Relaxed surfaces of Tl2MgNiAl9GaF36 (P-1)

Miller indices refer to the conventional cell with roughly a = 7.0 Å, b = 10.0 Å, c = 14.3 Å, alpha = 44.7°, beta = 90.1°, gamma = 69.4°. A slab's termination, or an adsorbate's site, needn't be the most stable one. Unless it was free, the lattice is the bulk crystal's, which may come from another functional.

A (011) slab (18 Al, 72 F, 2 Ga, 2 Mg, 2 Ni and 4 Tl atoms, net moment 4 μB), relaxed in r2SCAN with the first 55 atoms held:
100
Lattice="7.0539 0 0 -3.5019 9.4303 0 0 0 32.6417" pbc="T T F"
F 4 2.573 11.631
F -0.471 2.525 11.653
F 3.279 0.139 11.821
F 0.228 0.041 11.87
F 5.282 4.753 11.864
F 1.881 7.832 12.155
Al 5.284 3.177 12.757
Mg 0.006 7.892 12.757
Al 3.533 7.892 12.757
F -1.869 7.952 13.36
F 3.285 6.313 13.644
F 5.286 1.602 13.65
F 0.234 6.216 13.694
F -0.486 3.781 13.884
F 3.985 3.829 13.861
F 3.031 8.864 14.244
F 0.471 8.917 14.351
F 1.772 4.65 14.956
Al 0.01 5.112 15.02
Al 3.506 5.15 15.003
Al 5.268 0.458 15.054
F -1.775 5.563 15.152
F 3.966 1.501 15.811
F -0.49 1.471 15.883
Tl -1.679 8.514 16.077
F 0.289 6.421 16.216
F 3.207 6.477 16.157
F -0.22 3.939 16.426
F 3.742 4.029 16.44
F 1.774 8.882 16.502
F 1.698 2.294 16.832
Al -0.016 2.408 17.37
Ga 3.511 2.408 17.37
Ni 1.76 7.123 17.37
F 5.324 2.522 17.909
F 1.746 5.365 18.239
F 3.279 0.788 18.301
F 0.188 0.877 18.315
F 3.231 7.826 18.524
F 0.313 7.77 18.583
Tl -1.856 5.733 18.663
F 0.458 3.346 18.857
F 3.056 3.316 18.929
F -1.759 8.684 19.588
Al 1.753 4.358 19.686
Al 0.013 9.096 19.737
Al 3.509 9.135 19.72
F 5.249 0.166 19.784
F 3.048 5.33 20.389
F 0.489 5.383 20.496
F 0.454 1.035 20.857
F 3.036 0.987 20.879
F 3.285 8.031 21.046
F 1.736 3.215 21.09
F 0.234 7.933 21.096
F 0.329 4.354 6.566
F 1.63 0.695 7.041
F 3.089 5.333 7.385
F 5.059 3.757 7.686
Ga -0.12 3.786 8.127
Ni -1.799 8.793 8.214
Al 3.441 4.03 8.385
F 1.705 3.818 8.774
F -0.309 2.213 9.031
F -1.821 6.971 8.984
F 3.661 2.402 9.112
Tl 1.764 7.272 9.275
F -0.279 9.32 9.305
F -3.274 9.217 9.403
F -0.526 4.9 9.568
F 3.928 4.928 9.815
F 5.259 0.775 10.398
Al -0.037 1.172 10.517
Al 3.487 1.227 10.493
F 1.703 1.642 10.533
Al -1.748 5.94 10.462
F -0.428 6.865 11.134
F 4.062 6.962 11.276
F -1.686 6.304 21.33
Al 1.734 1.618 21.964
Al -0.033 6.38 21.977
Mg 3.5 6.356 22.013
F 1.622 6.421 22.582
F 1.724 0.033 22.833
F -0.312 4.793 22.81
F 3.826 4.717 23.008
F 3.053 2.113 23.113
F 0.456 2.202 23.106
F -0.596 7.288 23.428
F 4.036 7.181 23.716
F 5.328 2.953 23.951
Al 3.56 3.465 24.137
Al -0.045 3.627 24.077
F 1.748 3.928 24.177
Al -1.894 8.411 24.245
F -3.172 9.193 25.08
Tl 1.688 7.556 25.448
F -0.677 8.692 25.396
F -0.307 4.361 25.543
F 3.632 3.479 25.784

A (100) slab (18 Al, 72 F, 2 Ga, 2 Mg, 2 Ni and 4 Tl atoms, net moment 4 μB), relaxed in r2SCAN with the first 40 atoms held:
100
Lattice="9.9891 0 0 0.2046 10.075 0 0 0 26.6552" pbc="T T F"
F 8.969 1.427 11.134
F 1.181 3.547 11.118
F 1.478 6.073 11.215
F 6.394 1.163 11.286
F 1.512 1.048 11.427
F 6.608 5.908 11.372
Al 0.045 0.001 11.607
Al 4.997 0.012 11.642
Al 2.579 2.5 11.6
Al 7.574 2.5 11.6
Al 0.162 4.988 11.557
Al 5.114 4.999 11.592
Mg 2.682 7.538 11.6
Ni 7.676 7.538 11.6
F 3.647 3.953 11.772
F 8.744 9.167 11.827
F 8.754 3.837 11.913
F 3.885 9.002 11.984
F 3.977 1.454 12.082
F 6.179 3.573 12.065
F 1.204 8.691 12.141
F 9.15 6.332 12.2
F 7.696 2 13.325
F 0.737 4.769 13.298
F 4.967 5.516 13.329
F 5.832 9.886 13.34
F 9.953 0.519 13.362
F 2.116 2.662 13.357
F 2.793 6.931 13.471
F 7.163 7.643 13.526
Tl 0.303 7.574 14.53
Ga 8.812 1.232 14.649
F 9.84 2.809 14.62
Al 1.433 3.744 14.639
Al 3.92 6.269 14.649
F 4.896 7.815 14.609
F 2.945 4.724 14.688
Al 6.407 8.795 14.659
F 7.99 9.729 14.678
Tl 7.538 4.964 14.767
F 8.939 6.316 6.993
F 7.138 2.98 7.172
F 2.424 8.169 7.284
F 4.448 0.201 7.42
F 10.159 9.487 7.411
Tl 7.79 0.194 8.149
F 4.845 2.521 8.24
Tl 4.645 7.694 8.159
F 2.143 0.468 8.426
Al 1.379 8.848 8.489
Al 3.732 1.167 8.635
Ga 6.376 3.707 8.57
F 7.288 5.323 8.558
Al 8.914 6.337 8.646
F 0.442 7.284 8.797
F 8.052 7.516 9.571
F 3.022 2.324 9.84
F 5.209 4.431 9.802
F 9.495 5.153 9.835
F 2.556 8.325 9.758
F 4.491 0.262 9.91
F 7.445 2.91 9.859
F 0.375 9.636 9.869
F 4.14 6.353 11.039
F 6.204 8.747 11.036
F 7.661 2.102 15.889
F 2.126 2.652 15.893
F 0.724 4.809 15.853
F 4.983 5.537 15.864
F 2.845 6.951 15.942
F 9.886 0.54 16.032
F 7.055 7.74 15.968
F 5.732 9.856 16.007
F 8.794 6.266 16.607
F 1.627 8.902 17.139
F 3.764 1.214 17.332
F 9.019 8.758 17.318
F 4.064 8.663 17.487
Al 7.588 2.393 17.623
Al 2.515 2.485 17.601
F 6.388 3.654 17.632
Al 2.709 7.552 17.59
F 8.798 3.64 17.747
Ni 10.025 5.198 17.748
Al 7.792 7.442 17.684
Mg 5.059 5.076 17.758
Al 0.275 9.997 17.825
Al 5.283 9.984 17.849
F 3.803 3.623 17.886
F 1.353 1.235 18.006
F 6.314 1.25 17.972
F 6.502 6.267 17.972
F 1.322 6.632 18.055
F 8.753 1.191 18.184
F 1.405 3.709 18.248
F 6.651 8.769 18.21
F 3.757 6.383 18.356
F 8.764 6.688 18.934
F 4.582 0.05 19.442
F 0.471 9.435 19.38

A (012) slab (18 Al, 72 F, 2 Ga, 2 Mg, 2 Ni and 4 Tl atoms, net moment 4 μB), relaxed in r2SCAN with the first 43 atoms held:
100
Lattice="7.0539 0 0 0.006 12.1408 0 0 0 28.7606" pbc="T T F"
F 5.229 0.185 12.332
F 3.157 1.543 12.291
F 1.697 6.328 12.279
F 3.956 7.708 12.315
F 0.239 1.552 12.372
F 6.538 7.693 12.366
Al 3.462 11.945 12.549
Ni 1.71 2.885 12.588
Al 3.459 5.979 12.588
Al 7.017 5.967 12.628
Al 5.24 8.956 12.588
Al 7.02 11.933 12.589
F 3.181 4.219 12.805
F 5.245 5.586 12.845
F 3.941 10.218 12.811
F 0.262 4.228 12.886
F 6.524 10.204 12.862
F 1.728 11.584 12.898
F 3.692 0.167 14.335
F 3.235 6.269 14.288
F 6.783 0.098 14.394
F 0.184 6.243 14.395
F 5.241 8.61 14.366
F 1.695 2.402 14.489
Tl 5.148 2.964 14.486
F 5.339 5.394 15.826
F 3.922 10.186 15.847
F 2.998 4.014 15.913
F 0.439 4.13 15.943
F 6.52 10.222 15.917
F 1.654 11.478 15.908
Al 5.224 8.934 16.148
Al 1.703 2.848 16.195
Mg 3.464 5.891 16.171
Al 6.991 5.891 16.171
Ga 3.467 11.961 16.171
Al 6.994 11.961 16.171
F 5.273 0.303 16.435
F 0.407 1.56 16.425
F 6.488 7.652 16.4
F 3.929 7.768 16.429
F 3.005 1.595 16.495
F 1.588 6.388 16.517
Tl 2.699 8.509 6.541
F 1.943 2.519 7.229
F 5.032 8.691 7.201
F 3.223 6.259 7.289
F 0.489 4.321 8.438
F 1.857 11.68 8.396
F 6.489 10.215 8.618
F 5.264 5.498 8.67
F 5.048 0.32 8.813
F 3.07 4.194 8.844
F 3.879 10.273 8.763
Al 1.73 2.9 8.857
Al 5.242 8.996 8.92
Al 3.495 5.937 8.979
F 6.6 7.707 8.971
Mg 7.024 12.012 9.008
F 0.325 1.756 9.05
Ga 7.025 5.925 9.126
Al 3.406 11.985 9.119
F 3.995 7.691 9.247
F 1.74 6.452 9.286
F 2.976 1.563 9.356
F 1.541 3.309 10.587
F 5.307 9.264 10.726
F 3.716 5.691 10.761
F 3.25 11.603 10.795
F 0.171 11.674 10.849
Tl 5.321 2.88 10.916
F 6.721 5.581 10.868
F 1.721 3.265 17.911
F 5.228 9.336 17.858
F 0.11 11.69 17.925
F 3.74 5.438 17.997
F 6.76 5.519 17.976
F 3.291 11.652 17.992
Tl 1.679 9.028 18.567
F 5.212 0.186 19.457
F 0.442 1.586 19.467
F 2.945 1.632 19.529
F 1.75 6.131 19.489
F 6.556 7.49 19.486
Al 1.67 2.821 19.602
Al 3.484 5.692 19.655
Ni 5.211 8.881 19.755
Al 6.957 5.77 19.858
F 3.823 7.392 19.949
F 1.699 11.535 19.851
Al 3.488 11.967 19.923
Al 6.96 11.968 19.883
F 0.408 3.988 19.969
F 3.805 10.175 20.027
F 6.644 10.181 19.957
F 5.159 5.282 20.072
F 2.897 4.056 20.172
F 3.559 0.19 21.536
F 6.871 0.179 21.5
F 0.147 6.033 21.489

A (10-1) slab (18 Al, 72 F, 2 Ga, 2 Mg, 2 Ni and 4 Tl atoms, net moment 4 μB), relaxed in r2SCAN with the first 36 atoms held:
100
Lattice="9.9891 0 0 2.6817 9.6955 0 0 0 27.0033" pbc="T T F"
F 8.969 4.652 11.234
F 10.181 2.347 11.473
F 6.394 4.542 11.518
F 1.512 4.541 11.7
Tl 7.538 9.687 11.833
F 2.945 9.45 11.923
F 3.977 5.269 11.953
F 2.116 7.01 12.185
F 2.366 1.158 12.252
Al 10.034 3.841 12.498
Al 4.997 3.872 12.518
Al 11.422 8.657 12.501
F 7.696 6.475 12.576
F 7.984 0.569 12.657
F 5.997 2.423 12.863
F 9.84 7.919 13.074
F 8.54 3.273 13.241
F 3.68 3.243 13.467
F 9.953 5.348 13.537
F 0.999 3.1 13.785
F 5.627 4.783 13.965
Mg 2.477 1.863 14.089
Ni 7.472 1.863 14.089
Ga 8.812 6.71 14.089
F 11.998 8.638 14.212
F 3.955 0.626 14.393
F 7.672 8.073 14.641
F 1.274 0.482 14.711
F 6.404 0.452 14.937
F 7.785 5.502 15.103
F 8.946 1.303 15.314
F 6.959 3.156 15.52
F 9.929 6.946 15.601
Al 6.203 4.764 15.676
Al 12.628 9.549 15.659
Al 7.591 9.58 15.679
F 6.846 4.856 6.33
F 8.38 1.204 7.581
F 3.145 3.011 7.663
Ga 6.219 4.945 7.915
F 8.949 7.594 7.976
F 3.959 8.589 8.032
Mg 12.367 9.675 7.951
F 5.004 6.248 8.187
Ni 7.931 9.303 8.199
F 11.324 8.156 8.258
F 6.384 8.283 8.346
F 5.418 3.55 8.69
F 4.49 1.231 8.934
F 7.507 5.136 9.21
Al 3.673 2.869 9.256
Al 4.948 7.764 9.269
Al 10.094 7.703 9.403
F 9.266 9.417 9.476
F 10.105 0.731 9.621
F 3.08 4.565 9.688
F 2.228 2.047 9.92
F 11.081 6.244 9.853
Tl 7.729 2.075 10.097
F 3.556 7.04 10.101
F 4.951 9.195 10.334
F 6.152 6.877 10.429
F 8.724 7.051 10.393
F 10.89 8.542 10.787
F 4.467 2.912 10.925
Al 2.55 5.764 10.943
Al 1.237 0.934 10.97
Al 7.56 5.784 10.968
F 5.494 6.422 15.92
F 2.653 2.473 16
F 4.656 3.993 16.193
F 3.662 8.124 16.213
F 6.09 8.913 16.38
F 11.242 8.843 16.565
F 4.815 1.348 16.71
Tl 9.818 3.632 16.736
F 8.589 8.727 16.908
F 0.481 0.698 17.168
Al 5.125 7.668 17.202
Al 3.844 2.749 17.305
Al 10.039 7.768 17.341
F 6.782 4.832 17.359
F 11.421 6.505 17.651
F 2.628 4.164 17.843
F 8.939 6.461 17.98
F 4.073 6.43 18.091
F 6.517 7.107 18.15
F 2.866 1.562 18.387
F 4.69 8.888 18.445
F 4.855 3.16 18.596
Al 2.616 5.692 18.598
Al 1.302 0.856 18.732
Al 7.544 5.645 18.748
F 10.276 8.538 18.845
F 10.55 2.424 18.888
F 8.472 4.195 18.968
Tl 8.048 1.441 19.897
F 0.436 0.247 20.05
F 2.327 5.71 20.193
F 7.027 5.896 20.294
